Relaxed crystal structures

CaRh4As2 (P42/mnm), relaxed in r2SCAN:
{"group": "P4_2/mnm", "cell": {"a": 7.727, "c": 3.803}, "sites": [["Ca", "2a", 0, 0, 0], ["Rh", "8i", 0.1659, 0.5738, 0], ["As", "4f", 0.2692, 0.2692, 0]]}

Rh2SiAs (Pmn21), relaxed in r2SCAN:
{"group": "Pmn2_1", "cell": {"a": 3.508, "b": 5.496, "c": 6.098}, "sites": [["Rh", "2a", 0, 0.7529, 0.203], ["Rh", "2a", 0, 0.2444, 0.3036], ["Si", "2a", 0, 0.9437, 0.5877], ["As", "2a", 0, 0.4298, 0.9291]]}

RuRh7As4 (P-43m), relaxed in r2SCAN:
{"group": "P-43m", "cell": {"a": 5.693}, "sites": [["Ru", "1a", 0, 0, 0], ["Rh", "1b", 0.5, 0.5, 0.5], ["Rh", "3c", 0, 0.5, 0.5], ["Rh", "3d", 0.5, 0, 0], ["As", "4e", 0.2473, 0.2473, 0.2473]]}

OsRh15As8 (P-42m), relaxed in r2SCAN:
{"group": "P-42m", "cell": {"a": 5.696, "c": 11.391}, "sites": [["Os", "1a", 0, 0, 0], ["Rh", "1b", 0.5, 0.5, 0.5], ["Rh", "1c", 0, 0, 0.5], ["Rh", "1d", 0.5, 0.5, 0], ["Rh", "2e", 0.5, 0, 0], ["Rh", "2f", 0.5, 0, 0.5], ["Rh", "2g", 0, 0, 0.2517], ["Rh", "2h", 0.5, 0.5, 0.2495], ["Rh", "4m", 0, 0.5, 0.25], ["As", "4n", 0.247, 0.247, 0.1239], ["As", "4n", 0.2505, 0.2505, 0.6249]]}

Rh15IrAs8 (P-42m), relaxed in r2SCAN:
{"group": "P-42m", "cell": {"a": 5.693, "c": 11.392}, "sites": [["Ir", "1a", 0, 0, 0], ["Rh", "1b", 0.5, 0.5, 0.5], ["Rh", "1c", 0, 0, 0.5], ["Rh", "1d", 0.5, 0.5, 0], ["Rh", "2e", 0.5, 0, 0], ["Rh", "2f", 0.5, 0, 0.5], ["Rh", "2g", 0, 0, 0.2504], ["Rh", "2h", 0.5, 0.5, 0.2503], ["Rh", "4m", 0, 0.5, 0.2501], ["As", "4n", 0.2499, 0.2499, 0.1251], ["As", "4n", 0.25, 0.25, 0.6249]]}

Rh5IrAs3 (I-4m2), relaxed in r2SCAN:
{"group": "I-4m2", "cell": {"a": 4.029, "c": 17.091}, "sites": [["Ir", "2a", 0, 0, 0], ["Rh", "2b", 0, 0, 0.5], ["Rh", "4e", 0, 0, 0.3333], ["Rh", "4e", 0, 0, 0.167], ["As", "4f", 0, 0.5, 0.0834], ["As", "2d", 0, 0.5, 0.75]]}

Rh5IrAs3 (Imm2), relaxed in r2SCAN:
{"group": "Imm2", "cell": {"a": 4.029, "b": 12.087, "c": 5.697}, "sites": [["Ir", "2a", 0, 0, 0], ["Rh", "4d", 0, 0.3332, 0.0007], ["Rh", "2a", 0, 0, 0.5001], ["Rh", "4d", 0, 0.3331, 0.5006], ["As", "4d", 0, 0.1664, 0.2503], ["As", "2b", 0, 0.5, 0.2506]]}

Rh5IrAs3 (Amm2), relaxed in r2SCAN:
{"group": "Amm2", "cell": {"a": 3.753, "b": 10.414, "c": 6.786}, "sites": [["Rh", "2a", 0, 0, 0.265], ["Rh", "4d", 0, 0.1341, 0.8734], ["Ir", "2b", 0.5, 0, 0.62], ["Rh", "4e", 0.5, 0.2791, 0.6558], ["As", "4d", 0, 0.3416, 0.012], ["As", "2b", 0.5, 0, 0.0102]]}
